Relaxed point defects in LaAl3O6 (C2/c)

Each is one defect in a periodic cell, named by the atoms that it adds and removes. Nearby atoms may have rearranged, and its site needn't be the most stable one. Unless it was free, the lattice is the bulk crystal's, which may come from another functional.

O in place of one La atom (Al24La7O49, charge -5), loosely relaxed in r2SCAN:
80
Lattice="-10.7816 0 0.0191 -3.0125 8.8883 5.4527 3.0125 8.8883 -5.4527" pbc="T T T"
O -4.333 8.365 -5.059
O -6.983 8.033 -4.555
Al -0.714 8.342 -4.545
Al -8.459 7.278 -4.064
O 0.79 7.981 -3.762
Al -5.531 8.423 -3.69
O -1.738 8.461 -3.105
O -6.768 12.764 -3.018
O -4.944 6.977 -2.885
O -3.215 10.729 -2.714
O -0.583 11.072 -2.609
O -8.12 6.575 -2.519
O -0.629 4.905 -2.383
O -5.918 9.434 -2.284
O -9.303 12.399 -2.298
Al -1.894 9.808 -1.927
Al -7.913 13.526 -1.86
O -3.267 5.197 -1.783
Al -7.591 5.116 -1.717
O -8.736 9.556 -1.695
La -4.959 11.773 -1.619
O -3.323 13.957 -1.59
Al -9.926 10.839 -1.502
Al -4.633 6.219 -1.388
La 0.693 7.422 -1.417
Al -4.731 14.975 -1.355
La -4.307 2.859 -1.157
Al -1.708 4.926 -0.956
Al -7.164 9.39 -0.995
O -6.185 14.069 -0.994
O -6.016 5.276 -0.894
Al -1.719 13.821 -0.852
O -0.487 9.471 -0.833
O -8.816 5.131 -0.428
O -3.066 9.726 -0.268
O -6.27 1.966 -0.211
O -6.577 10.825 -0.155
O -1.042 6.298 -0.145
O -8.649 14.006 -0.129
O -4.265 7.108 0.017
O -1.018 15.194 -0.043
O -9.496 2.473 0.081
O -4.492 15.848 0.114
O -9.784 11.415 0.196
O -2.288 3.797 0.289
O -7.406 8.273 0.364
O -2.016 12.678 0.463
Al -9.032 3.92 0.851
Al -3.599 8.469 0.866
O -4.783 12.544 0.893
O -4.699 3.757 1.069
O -10.081 7.962 1.086
Al -9.142 12.783 1.069
La -6.343 14.888 1.219
Al -6.116 2.771 1.304
La -0.817 10.416 1.283
Al -6.162 11.562 1.337
Al -11.522 7.05 1.378
O -7.384 3.917 1.536
La -5.842 6.013 1.513
O -2.093 8.106 1.712
Al -8.5 8.257 1.77
O -7.55 12.506 1.844
Al -3.241 12.653 1.783
Al -3.047 3.723 2.029
O -4.796 8.272 2.256
O -10.259 12.854 2.442
O -7.769 6.904 2.595
O -2.617 11.261 2.641
O -11.393 6.159 2.83
O -5.724 10.785 2.812
O -3.752 5.117 3.078
O -8.895 9.39 3.07
Al -5.134 9.355 3.642
O -11.594 9.545 3.696
La -2.283 7.193 4.09
Al -13.036 10.485 4.201
O -3.558 9.348 4.355
Al -10.007 9.456 4.469
O -6.361 9.387 4.955

O in place of one La atom (Al24La7O49, charge -2, atomic moments summing to 0.9 μB), loosely relaxed in r2SCAN:
80
Lattice="-10.7816 0 0.0191 -3.0125 8.8883 5.4527 3.0125 8.8883 -5.4527" pbc="T T T"
O -4.425 8.369 -5.06
O -7.091 8.088 -4.498
Al -0.742 8.26 -4.497
Al 2.234 7.27 -4.064
Al -5.609 8.426 -3.666
O 0.712 7.948 -3.597
O -1.947 8.234 -3.136
O -4.989 7.001 -2.855
O 0.434 11.407 -2.916
O -8.132 6.405 -2.593
O -2.847 10.767 -2.581
O -7.848 12.389 -2.613
O -0.437 4.982 -2.295
O -0.514 13.958 -2.306
O -5.857 9.48 -2.248
O -3.142 5.344 -1.912
Al -7.5 4.973 -1.848
Al -2.195 9.359 -1.794
O -3.244 14.003 -1.787
O -8.665 9.396 -1.599
Al -7.719 13.957 -1.609
Al 0.828 10.535 -1.506
Al -4.595 6.167 -1.42
Al -4.663 14.932 -1.383
La -9.917 7.249 -1.294
La -4.423 2.816 -1.162
La -4.601 11.562 -1.247
O -5.908 5.067 -1.08
O -6.061 13.918 -1.051
Al -1.662 5.035 -0.987
O -0.616 9.577 -1.048
Al -7.073 9.368 -0.923
Al -1.695 13.852 -0.935
O -8.493 5.072 -0.351
O -3.323 9.466 -0.355
O -6.402 1.99 -0.128
O -8.664 14.056 -0.115
O -1.124 15.24 -0.054
O -9.84 2.538 0.048
O -0.945 6.32 -0.047
O -6.449 10.745 -0.026
O -9.743 11.439 0.013
O -4.363 6.932 0.093
O -4.421 15.753 0.104
O -2.426 3.998 0.21
O -2.128 12.663 0.333
O -7.429 8.193 0.413
Al -9.017 3.809 0.732
Al -3.752 8.321 0.953
O -4.797 12.611 1.035
Al -9.12 12.741 0.996
O -4.877 3.793 1.139
O -10.154 8.193 1.066
La -6.204 6.074 1.298
La -0.771 10.528 1.319
La -6.299 15.019 1.263
Al -6.208 2.711 1.42
Al -11.535 7.187 1.443
Al -6.172 11.603 1.438
O -2.184 8.14 1.719
O -7.68 3.56 1.832
Al -3.221 3.93 1.794
Al -8.569 8.341 1.829
Al -3.207 12.755 1.805
O -7.592 12.52 1.859
O -10.245 4.402 1.982
O -4.97 8.191 2.289
O -10.336 12.675 2.31
O -7.996 6.892 2.614
O -2.622 11.292 2.552
O -5.8 10.781 2.898
O -11.29 6.473 3.001
O -8.927 9.497 3.114
Al -5.265 9.305 3.678
O -11.652 9.649 3.701
La -2.389 7.302 4.124
Al -2.381 10.512 4.108
O -3.645 9.346 4.284
Al -10.087 9.482 4.494
O -6.442 9.345 5.033

O in place of one La atom (Al24La7O49, charge -4, atomic moments summing to 0.9 μB), loosely relaxed in r2SCAN:
80
Lattice="-10.7816 0 0.0191 -3.0125 8.8883 5.4527 3.0125 8.8883 -5.4527" pbc="T T T"
O -4.318 8.384 -5.05
O -6.981 8.048 -4.556
Al -0.71 8.312 -4.556
Al -8.454 7.283 -4.063
O 0.796 7.99 -3.762
Al -5.524 8.426 -3.692
O -1.724 8.405 -3.097
O -4.943 6.97 -2.898
O -3.129 10.738 -2.739
O -0.468 11.037 -2.712
O -8.127 6.562 -2.521
O -0.618 4.94 -2.369
O -5.884 9.435 -2.269
O -9.182 12.397 -2.34
O -0.622 13.924 -2.313
Al -1.853 9.78 -1.97
O -3.267 5.197 -1.793
Al -7.877 13.626 -1.771
Al -7.587 5.101 -1.738
O -8.706 9.511 -1.665
O -3.273 13.966 -1.627
Al -9.907 10.774 -1.515
La -4.808 11.642 -1.477
Al -4.632 6.221 -1.395
La 0.678 7.374 -1.434
Al -4.705 14.936 -1.364
La -4.332 2.845 -1.158
O -6.146 13.979 -1.05
Al -1.714 4.929 -0.954
Al -7.13 9.358 -0.972
O -6.018 5.272 -0.913
Al -1.688 13.817 -0.851
O -0.486 9.517 -0.844
O -8.801 5.105 -0.438
O -3.13 9.761 -0.299
O -6.33 2.017 -0.216
O -1.037 6.271 -0.104
O -6.551 10.798 -0.13
O -8.625 14.033 -0.109
O -4.262 7.115 0.008
O -1.015 15.206 -0.05
O -9.607 2.467 0.121
O -9.805 11.48 0.127
O -4.488 15.803 0.115
O -2.303 3.78 0.274
O -7.366 8.247 0.402
O -2.038 12.677 0.456
Al -9.066 3.905 0.824
Al -3.605 8.486 0.853
O -4.79 12.545 0.929
O -4.749 3.809 1.085
O -10.077 7.988 1.051
Al -9.141 12.793 1.062
La -6.344 14.887 1.219
Al -6.163 2.816 1.3
La -0.808 10.467 1.308
Al -11.512 7.08 1.391
Al -6.173 11.556 1.362
La -5.914 6.088 1.46
O -7.49 3.881 1.632
O -2.087 8.145 1.687
Al -8.515 8.274 1.782
O -7.564 12.499 1.849
Al -3.24 12.681 1.802
Al -3.071 3.721 1.963
O -4.794 8.252 2.257
O -9.948 3.883 2.394
O -10.274 12.835 2.419
O -7.815 6.908 2.615
O -2.624 11.281 2.645
O -5.738 10.776 2.83
O -11.362 6.226 2.87
O -8.922 9.425 3.063
Al -5.158 9.339 3.644
O -11.617 9.572 3.714
La -2.304 7.236 4.077
Al -13.072 10.494 4.201
O -3.581 9.345 4.357
Al -10.026 9.474 4.473
O -6.391 9.362 4.946

O in place of one Al atom (Al23La8O49, charge +1, atomic moments summing to 1.7 μB), loosely relaxed in r2SCAN:
80
Lattice="-10.7816 0 0.0191 -3.0125 8.8883 5.4527 3.0125 8.8883 -5.4527" pbc="T T T"
O -4.346 8.287 -5.028
O -7.094 8.105 -4.487
Al -0.685 8.415 -4.527
Al 2.263 7.159 -4.147
La -8.447 10.462 -3.962
O 0.932 8.261 -3.813
Al -5.532 8.303 -3.672
O -1.672 8.294 -2.987
O 0.443 11.316 -2.871
O -4.882 6.945 -2.782
O -2.893 10.805 -2.684
O -8.368 6.309 -2.626
O -0.743 5.046 -2.484
O -6.032 9.467 -2.4
O -7.452 12.277 -2.312
Al -7.54 4.975 -1.879
Al -2.218 9.493 -1.757
O -3.337 5.05 -1.607
O -8.709 9.511 -1.646
O -3.28 13.995 -1.647
La -4.711 2.774 -1.454
La 0.51 7.377 -1.537
La -4.751 11.684 -1.511
Al -7.688 13.913 -1.519
Al -4.666 6.149 -1.268
Al -10.033 10.622 -1.311
Al -4.626 15.057 -1.267
Al -1.702 4.906 -0.936
O -6.16 5.301 -0.869
Al -7.095 9.349 -0.926
O -0.666 9.672 -0.91
Al -1.662 13.821 -0.942
O -6.078 14.158 -0.9
O -9.037 4.684 -0.83
O -3.369 9.542 -0.372
O -6.536 2.016 -0.157
O -1.099 6.369 -0.203
O -6.506 10.805 -0.168
O -8.843 14.136 -0.205
O -1.093 15.301 -0.204
O -9.688 11.468 0.13
O -9.666 2.701 0.164
O -4.293 6.986 0.181
O -4.267 15.815 0.234
O -1.876 3.802 0.447
O -9.149 4.013 0.375
O -1.906 12.732 0.422
O -7.348 8.259 0.452
O -4.686 12.524 0.845
O -4.642 3.671 0.867
O -10.076 8.033 0.948
Al -3.633 8.396 0.96
Al -9.047 12.845 0.971
Al -6.103 2.815 1.306
Al -11.494 7.085 1.332
Al -6.097 11.605 1.301
La -6.038 6.175 1.518
La -11.418 10.499 1.457
La -6.025 14.943 1.526
O -2.028 8.191 1.694
O -7.436 12.671 1.665
Al -3.167 12.792 1.702
Al -3.13 3.865 1.75
O -7.342 3.987 1.768
Al -8.558 8.344 1.798
O -10.057 12.657 2.43
O -4.641 8.3 2.479
O -2.51 11.436 2.584
O -11.317 6.156 2.775
O -7.829 7.088 2.754
O -5.857 10.799 2.798
O -9.106 9.543 3.027
O -3.604 5.006 3.053
Al -5.198 9.468 3.712
O -11.723 9.603 3.838
La -2.328 7.273 4.007
Al -2.276 10.679 4.081
Al -10.114 9.434 4.553
O -3.671 9.78 4.578
O -6.438 9.521 5.023

O in place of one Al atom (Al23La8O49, charge -1), loosely relaxed in r2SCAN:
80
Lattice="-10.7816 0 0.0191 -3.0125 8.8883 5.4527 3.0125 8.8883 -5.4527" pbc="T T T"
O -4.46 8.428 -5.121
Al -0.68 8.391 -4.515
O -7.006 8.018 -4.381
Al -8.506 7.228 -4.029
La -8.458 10.911 -4.017
O 0.902 8.262 -3.766
Al -5.448 8.318 -3.632
O -1.709 8.327 -3.02
O -4.599 7.043 -2.775
O 0.414 11.447 -2.773
O -0.59 5.063 -2.645
O -3.102 10.776 -2.646
O -8.302 6.39 -2.506
O -7.387 12.21 -2.39
O -5.989 9.433 -2.329
O -0.48 14.054 -2.278
Al -7.424 5.026 -1.848
Al -2.271 9.497 -1.754
O -3.244 14.095 -1.813
O -3.056 5.053 -1.666
O -8.721 9.51 -1.692
Al -7.65 13.751 -1.592
La 0.51 7.347 -1.518
La -5.062 11.679 -1.513
Al -4.386 6.156 -1.304
Al -10.017 10.609 -1.302
Al -4.627 15.066 -1.341
La -4.344 2.934 -1.157
O -5.864 5.239 -1.066
Al -1.685 13.954 -0.956
O -6.023 14.085 -0.973
Al -1.353 4.591 -0.928
Al -7.152 9.305 -0.937
O -0.692 9.697 -0.948
O -0.124 3.25 -0.602
O -3.348 9.417 -0.358
O -8.451 5.024 -0.321
O -6.307 2.036 -0.167
O -8.71 14.011 -0.172
O -0.932 6.115 -0.133
O -1.066 15.356 -0.112
O -6.468 10.602 0.008
O -4.186 6.88 0.232
O -9.637 11.36 0.192
O -4.27 15.819 0.17
O -1.968 12.768 0.293
O -2.304 3.758 0.444
O -7.499 8.15 0.371
O -8.587 3.842 0.468
O -4.781 12.514 0.825
O -10.193 8.028 0.911
Al -3.625 8.348 1.004
Al -9.028 12.76 1.032
O -4.85 3.853 1.176
La -6.153 6.225 1.338
Al -0.743 6.974 1.345
Al -6.188 2.792 1.357
Al -6.097 11.502 1.407
La -11.416 10.447 1.492
La -5.888 14.791 1.495
O -7.593 3.923 1.584
Al -3.177 12.726 1.565
O -2.044 8.097 1.789
Al -8.679 8.323 1.753
O -7.453 12.542 1.82
Al -3.259 3.982 1.91
O -4.841 8.275 2.346
O -2.725 11.182 2.252
O -10.205 12.732 2.361
O -7.904 7.119 2.715
O -11.264 6.143 2.845
O -9.301 9.511 2.94
O -5.691 10.842 2.936
Al -5.2 9.351 3.716
Al -2.594 10.788 3.921
O -11.781 10.058 3.96
La -12.957 7.256 4.206
O -3.633 9.495 4.513
Al -10.168 9.611 4.516
O -6.431 9.491 5.031

O in place of one Al atom (Al23La8O49, charge -3), loosely relaxed in r2SCAN:
80
Lattice="-10.7816 0 0.0191 -3.0125 8.8883 5.4527 3.0125 8.8883 -5.4527" pbc="T T T"
Al -0.691 8.365 -4.599
O -7.157 8.203 -4.435
Al 2.22 7.205 -4.117
La -8.331 10.493 -3.964
O 0.857 8.247 -3.737
Al -5.581 8.367 -3.682
O -1.939 8.26 -3.363
O -7.04 12.635 -2.999
O 0.641 11.57 -2.893
O -4.953 7.01 -2.803
O -8.333 6.358 -2.611
O -2.852 10.568 -2.593
O -6.003 9.525 -2.391
O -0.597 5.137 -2.308
O -3.413 5.075 -1.824
Al -7.552 13.883 -1.783
Al -7.638 5.015 -1.745
Al -2.216 9.006 -1.739
O -8.63 9.674 -1.659
O -3.279 13.962 -1.74
La -4.819 2.811 -1.514
Al 0.72 10.676 -1.407
Al -4.673 14.948 -1.389
Al -4.696 6.159 -1.346
La -4.485 11.601 -1.319
La 0.629 7.32 -1.207
O -0.625 9.599 -1.2
Al -1.865 5.402 -1.028
O -1.746 7.183 -0.998
O -6.088 5.214 -0.906
Al -7.056 9.395 -0.905
O -5.997 13.935 -0.89
Al -1.705 13.929 -0.936
O -8.787 13.86 -0.448
O -8.716 5.043 -0.297
O -3.36 9.486 -0.33
O -1.059 15.359 -0.195
O -6.417 1.815 -0.122
O -6.309 10.731 -0.08
O -4.281 15.817 0.028
O -9.637 2.48 0.171
O -4.387 6.941 0.152
O -9.91 11.403 0.156
O -1.984 4.447 0.44
O -7.386 8.205 0.363
O -2.067 12.861 0.404
O -7.443 17.111 0.405
O -4.646 3.566 0.945
O -10.071 8.281 0.86
Al -9.161 12.775 0.912
Al -8.994 3.873 1.005
Al -3.799 8.358 0.99
O -4.684 12.606 1.045
La -0.85 10.033 1.286
Al -6.026 2.559 1.385
La -6.104 5.993 1.425
Al -6.1 11.653 1.354
La -6.115 15.052 1.36
O -7.546 12.575 1.604
O -7.396 3.627 1.727
Al -3.11 4.05 1.728
Al -8.591 8.269 1.754
O -2.344 8.35 1.903
Al -3.128 12.861 1.85
O -11.45 6.033 2.435
O -4.993 8.29 2.372
O -10.068 12.782 2.467
O -7.96 6.837 2.554
O -2.412 11.486 2.63
O -5.899 10.871 2.865
O -3.698 5.113 3.025
O -8.925 9.416 3.095
O -10.64 6.87 3.441
Al -5.25 9.469 3.68
O -11.653 9.57 3.783
La -2.171 7.217 3.87
Al -13.011 10.619 4.107
Al -10.071 9.299 4.489
O -3.696 9.742 4.484
O -6.411 9.526 5.031

O in place of one Al atom (Al23La8O49, charge -2, atomic moments summing to 0.9 μB), loosely relaxed in r2SCAN:
80
Lattice="-10.7816 0 0.0191 -3.0125 8.8883 5.4527 3.0125 8.8883 -5.4527" pbc="T T T"
O -4.45 8.375 -5.12
Al -0.695 8.411 -4.485
O -7.006 8.243 -4.411
Al -8.467 7.382 -4.073
La -8.406 10.958 -4.033
O 0.887 8.301 -3.752
Al -5.442 8.348 -3.61
O -1.71 8.245 -2.99
O -4.663 7.008 -2.769
O 0.422 11.404 -2.796
O -0.571 5.087 -2.631
O -8.167 6.517 -2.607
O -3.022 10.685 -2.609
O -7.419 12.226 -2.378
O -5.934 9.433 -2.275
O -0.418 14.019 -2.232
Al -7.426 5.081 -1.959
O -3.073 5.047 -1.655
Al -2.244 9.408 -1.718
O -8.681 9.51 -1.709
O -3.162 14.27 -1.738
La -5.002 11.714 -1.567
Al -7.623 13.767 -1.579
La 0.608 7.304 -1.493
Al -4.438 6.116 -1.295
Al -9.998 10.58 -1.321
Al -4.625 15.105 -1.316
La -4.376 2.896 -1.134
O -5.898 5.151 -1.097
Al -1.377 4.606 -0.933
Al -7.126 9.309 -0.914
O -0.656 9.657 -0.942
Al -1.628 14.019 -0.923
O -6.003 14.093 -0.944
O -0.219 3.194 -0.67
O -8.592 5.213 -0.566
O -3.307 9.28 -0.327
O -8.689 14.028 -0.163
O -6.305 1.985 -0.096
O -0.904 6.119 -0.143
O -0.976 15.418 -0.105
O -8.813 3.96 0.021
O -6.476 10.617 0.02
O -9.632 11.356 0.168
O -4.309 15.863 0.196
O -4.283 6.778 0.271
O -1.959 12.828 0.311
O -7.544 8.142 0.365
O -2.258 3.819 0.496
O -10.219 8.056 0.941
O -4.779 12.535 0.863
Al -3.684 8.239 1.028
Al -9.024 12.756 1.009
O -4.814 3.796 1.169
La -6.31 6.034 1.339
Al -0.748 6.963 1.346
Al -6.205 2.781 1.439
Al -6.098 11.512 1.413
La -11.412 10.43 1.469
La -5.892 14.8 1.515
Al -3.17 12.748 1.578
O -2.091 8.015 1.817
Al -8.688 8.338 1.763
O -7.471 12.535 1.833
O -7.466 3.874 1.872
Al -3.25 3.97 1.935
O -2.689 11.193 2.231
O -4.904 8.246 2.342
O -10.249 12.739 2.295
O -7.975 7.101 2.719
O -11.214 6.159 2.85
O -5.716 10.834 2.944
O -9.283 9.542 2.958
Al -5.229 9.326 3.698
Al -2.613 10.742 3.89
O -11.796 9.986 3.953
La -12.875 7.297 4.226
O -3.648 9.448 4.461
Al -10.168 9.598 4.538
O -6.438 9.493 5.041

O in place of one Al atom (Al23La8O49, charge -4, atomic moments summing to 0.9 μB), loosely relaxed in r2SCAN:
80
Lattice="-10.7816 0 0.0191 -3.0125 8.8883 5.4527 3.0125 8.8883 -5.4527" pbc="T T T"
O -4.459 8.637 -4.718
Al -0.701 8.285 -4.6
O -7.212 8.335 -4.311
La -8.454 10.499 -4.113
Al -8.52 7.205 -4.034
O 0.82 8.146 -3.719
Al -5.665 8.48 -3.505
O -1.975 8.201 -3.392
O -7.184 12.472 -3.108
O 0.562 11.536 -2.981
O -5.143 6.954 -2.858
O -2.835 10.529 -2.56
O -8.275 6.443 -2.496
O -0.438 5.103 -2.221
O -5.903 9.567 -2.183
O -3.343 5.176 -2.029
O -3.187 14.119 -1.869
Al -7.63 4.998 -1.766
Al -2.194 8.947 -1.767
Al -7.513 13.707 -1.845
O -8.608 9.763 -1.703
Al 0.697 10.685 -1.477
Al -4.674 14.963 -1.479
La -4.721 2.728 -1.41
Al -4.69 6.104 -1.45
O -0.595 9.548 -1.264
La -4.4 11.618 -1.191
Al -1.849 5.409 -1.129
La -10.109 7.333 -1.135
O -5.904 13.789 -1.103
O -6.022 5.064 -1.014
O -1.689 7.18 -0.972
Al -1.663 13.971 -0.973
Al -7.076 9.509 -0.856
O -8.601 13.792 -0.376
O -3.267 9.444 -0.277
O -6.392 1.826 -0.158
O -8.586 5.029 -0.217
O -0.873 15.254 -0.098
O -9.705 2.508 0.042
O -6.313 10.825 -0.012
O -4.327 15.795 -0.029
O -4.441 6.912 0.06
O -10.04 11.46 0.065
O -2.126 4.402 0.313
O -7.44 8.274 0.349
O -2.25 12.844 0.273
O -10.09 8.363 0.911
Al -9.23 12.727 0.931
O -4.74 3.589 1.028
Al -9.021 3.788 0.996
Al -3.803 8.265 0.984
O -4.779 12.743 1.117
La -6.404 15.214 1.051
La -0.958 9.997 1.198
La -6.248 5.979 1.263
Al -6.091 2.497 1.412
Al -6.14 11.726 1.437
Al -3.158 4.066 1.703
O -7.698 12.423 1.741
O -7.473 3.527 1.807
Al -8.587 8.354 1.772
Al -3.175 12.882 1.841
O -2.361 8.223 1.919
O -5.059 8.263 2.294
O -10.306 12.837 2.337
O -8.023 6.852 2.48
O -2.504 11.42 2.524
O -11.2 6.059 2.604
O -5.804 10.881 2.896
O -3.561 5.103 3.068
O -8.81 9.497 3.11
Al -5.22 9.414 3.632
O -11.604 9.586 3.702
La -12.699 7.153 3.886
Al -2.226 10.571 3.991
O -10.239 7.327 4.358
O -3.659 9.651 4.411
Al -10.046 9.204 4.493
O -6.325 9.478 5.057

La in place of one O atom (Al24La9O47, charge +1), loosely relaxed in r2SCAN:
80
Lattice="-10.7816 0 0.0191 -3.0125 8.8883 5.4527 3.0125 8.8883 -5.4527" pbc="T T T"
O -4.538 8.215 -4.982
O -7.173 8.172 -4.461
Al -0.791 8.35 -4.491
La 1.706 10.459 -4.399
Al 2.192 7.195 -4.11
La -5.805 10.513 -4.127
O 0.784 8.148 -3.712
Al -5.665 7.814 -3.608
O -1.902 8.301 -3.087
O -5.006 6.389 -2.988
O 0.446 11.575 -2.751
O -8.215 6.376 -2.64
O -2.661 10.951 -2.538
O -0.528 5.13 -2.411
O -5.863 8.919 -2.223
O -8.545 9.701 -1.87
Al -7.592 4.999 -1.769
Al -2.133 9.465 -1.766
Al -7.572 13.799 -1.793
O -3.248 14.166 -1.802
O -3.175 5.016 -1.695
La -4.756 2.743 -1.442
Al -4.603 5.953 -1.359
Al -4.687 15.079 -1.405
La -9.958 7.362 -1.301
Al -9.939 10.651 -1.343
La -4.311 11.884 -1.167
Al -7.036 9.395 -0.972
O -0.532 9.594 -1.03
O -5.994 13.995 -0.975
Al -1.688 13.953 -1.017
O -6.026 5.025 -0.948
Al -1.582 4.953 -0.936
O -8.739 13.875 -0.411
O -3.286 0.623 -0.331
O -3.228 9.558 -0.329
O -6.293 10.84 -0.312
O -8.541 5.541 -0.231
O -1.079 15.314 -0.153
O -0.952 6.355 -0.118
O -4.342 6.98 -0.019
O -6.463 1.803 0.101
O -4.418 15.893 0.075
O -9.692 11.332 0.215
O -2.186 12.77 0.251
O -1.993 3.854 0.406
O -7.523 8.404 0.401
Al -9.087 4.237 0.808
O -4.649 3.76 0.909
Al -3.691 8.33 0.882
Al -9.103 12.804 0.955
O -10.198 8.256 1.07
O -4.765 12.552 1.126
La -6.231 6.193 1.272
Al -6.187 11.516 1.273
Al -6.015 2.852 1.425
Al -11.519 7.162 1.396
La -5.989 14.773 1.43
La -11.507 10.482 1.457
O -7.473 3.814 1.72
O -2.142 8.145 1.742
O -7.528 12.538 1.701
Al -3.152 4.046 1.789
Al -8.619 8.437 1.809
Al -3.141 12.822 1.798
O -4.892 8.187 2.239
O -10.116 3.828 2.276
O -10.232 12.713 2.38
O -8.011 7.023 2.598
O -2.504 11.433 2.603
O -6.068 10.619 2.731
O -11.213 6.351 2.875
O -3.568 5.217 3.042
O -9.014 9.523 3.175
Al -5.289 9.312 3.553
O -11.686 9.742 3.98
La -2.28 7.293 4.055
Al -2.362 10.796 4.233
O -3.715 9.58 4.26
Al -10.079 9.331 4.593

La in place of one O atom (Al24La9O47, charge +3), loosely relaxed in r2SCAN:
80
Lattice="-10.7816 0 0.0191 -3.0125 8.8883 5.4527 3.0125 8.8883 -5.4527" pbc="T T T"
O -4.431 8.32 -4.999
O -7.105 8.165 -4.467
Al -0.659 8.429 -4.539
La 2.152 10.512 -4.261
Al -8.43 7.139 -3.998
O 0.924 8.131 -3.774
Al -5.588 8.451 -3.651
O -7.252 12.65 -3.064
O -1.712 8.188 -3.049
O 0.23 11.149 -3.017
O -4.947 7.099 -2.673
O -2.977 10.676 -2.675
O -8.118 6.541 -2.373
O -0.688 13.784 -2.411
O -0.453 5.045 -2.305
O -6.311 9.459 -2.261
O -3.163 4.991 -1.863
Al -2.229 9.376 -1.8
Al -7.691 4.884 -1.72
Al -7.558 13.81 -1.746
La 0.4 7.206 -1.514
O -3.207 14.22 -1.539
La -4.606 2.57 -1.389
Al -4.499 5.932 -1.428
Al 0.696 10.638 -1.445
La -4.429 11.955 -1.229
O -5.956 14.25 -1.151
Al -7.568 10.325 -1.138
Al -1.657 4.855 -0.959
O -6.058 5.208 -0.997
O -0.642 9.555 -1.001
La -6.635 7.655 -0.799
Al -1.624 13.778 -0.829
O -3.201 0.683 -0.397
O -3.336 9.456 -0.361
O -6.538 11.481 -0.391
O -8.775 5.023 -0.328
O -6.568 1.98 -0.199
O -8.565 14.017 -0.234
O -1.184 6.293 -0.098
O -4.348 6.907 0.03
O -10.003 11.626 -0.003
O -4.499 16.12 -0.029
O -0.825 15.016 0.056
O -9.695 2.456 0.155
O -2.073 3.708 0.332
O -2.257 12.562 0.292
O -7.721 9.208 0.36
O -4.786 3.605 0.93
O -10.094 8.03 0.935
Al -3.62 8.277 0.923
Al -9.101 3.886 1.007
Al -9.223 12.861 0.973
O -4.856 12.777 1.103
La -6.217 15.075 1.179
Al -6.239 2.658 1.324
La -0.853 10.493 1.298
Al -6.264 11.733 1.318
Al -11.498 7.09 1.382
Al -3.215 3.753 1.721
La -5.685 5.741 1.7
O -2.08 8.131 1.721
O -7.488 3.794 1.813
Al -8.602 8.484 1.754
Al -3.247 12.773 1.825
O -7.739 12.493 1.867
O -7.624 7.097 2.292
O -4.759 8.117 2.321
O -10.435 12.789 2.316
O -5.885 10.644 2.607
O -2.583 11.379 2.611
O -11.288 6.285 2.875
O -8.953 9.406 3.193
Al -5.16 9.368 3.548
O -11.665 9.521 3.695
Al -7.64 6.412 3.917
La -12.99 7.26 4.124
Al -12.998 10.568 4.1
O -3.612 9.545 4.377
Al -10.133 9.397 4.525

La in place of one O atom (Al24La9O47, charge +5), loosely relaxed in r2SCAN:
80
Lattice="-10.7816 0 0.0191 -3.0125 8.8883 5.4527 3.0125 8.8883 -5.4527" pbc="T T T"
O -7.259 8.032 -4.553
Al -0.755 8.34 -4.563
La 1.917 10.205 -4.176
Al 2.183 6.989 -4.113
O 0.818 8.07 -3.781
Al -5.703 8.106 -3.735
O -1.73 8.244 -3.015
O -4.719 6.914 -2.94
O 0.466 11.439 -2.82
O -8.345 6.34 -2.524
O -2.592 10.9 -2.506
O -0.7 5.115 -2.414
O -5.985 9.291 -2.432
Al -7.519 5.009 -1.799
O -3.441 13.899 -1.763
Al -2.107 9.438 -1.732
O -8.69 9.586 -1.714
La -4.748 2.943 -1.491
O -3.232 5.12 -1.521
La 0.66 7.507 -1.452
Al -4.794 14.963 -1.421
Al -4.577 6.254 -1.345
Al -9.989 10.704 -1.291
La -4.535 11.486 -1.289
O -6.011 5.34 -0.956
Al -7.077 9.312 -0.996
Al -1.857 13.729 -0.975
O -6.311 14.14 -1.037
O -0.571 9.65 -0.904
Al -7.754 15.12 -0.883
Al -1.618 4.99 -0.837
O -8.529 4.407 -0.496
O -3.33 9.551 -0.4
O -3.288 0.715 -0.266
O -6.434 10.71 -0.162
O -1.346 15.164 -0.134
O -7.59 16.795 -0.085
O -6.537 1.85 0.044
O -9.083 14.446 0
O -4.483 15.942 -0.034
Al -8.21 2.727 0.054
O -0.703 6.227 0.095
O -4.234 7.038 0.147
O -9.737 11.638 0.106
O -7.441 8.167 0.345
O -9.985 2.499 0.372
O -2.104 12.61 0.378
O -1.796 3.929 0.582
O -4.7 3.727 0.884
O -4.786 12.598 0.935
Al -3.73 8.488 0.952
Al -9.096 12.995 0.983
O -10.153 8.289 1.054
Al -6.216 11.618 1.274
La -5.99 6.144 1.387
Al -0.789 7.379 1.429
La -11.493 10.745 1.433
Al -5.994 2.737 1.484
La -9.854 4.751 1.542
O -7.686 3.354 1.715
O -7.477 12.765 1.653
La -5.771 14.816 1.65
Al -3.167 3.929 1.784
Al -8.547 8.302 1.755
O -2.158 8.371 1.783
Al -3.245 12.786 1.778
O -8.184 6.663 2.402
O -4.879 8.262 2.389
O -10.057 12.679 2.479
O -2.654 11.43 2.649
O -6 10.841 2.805
O -11.329 6.399 2.891
O -3.768 5.083 3.028
O -8.855 9.4 3.142
Al -5.352 9.472 3.644
La -2.8 7.202 3.914
O -11.512 10.27 4.079
Al -2.457 10.68 4.154
O -3.735 9.547 4.384
Al -10.012 9.334 4.454
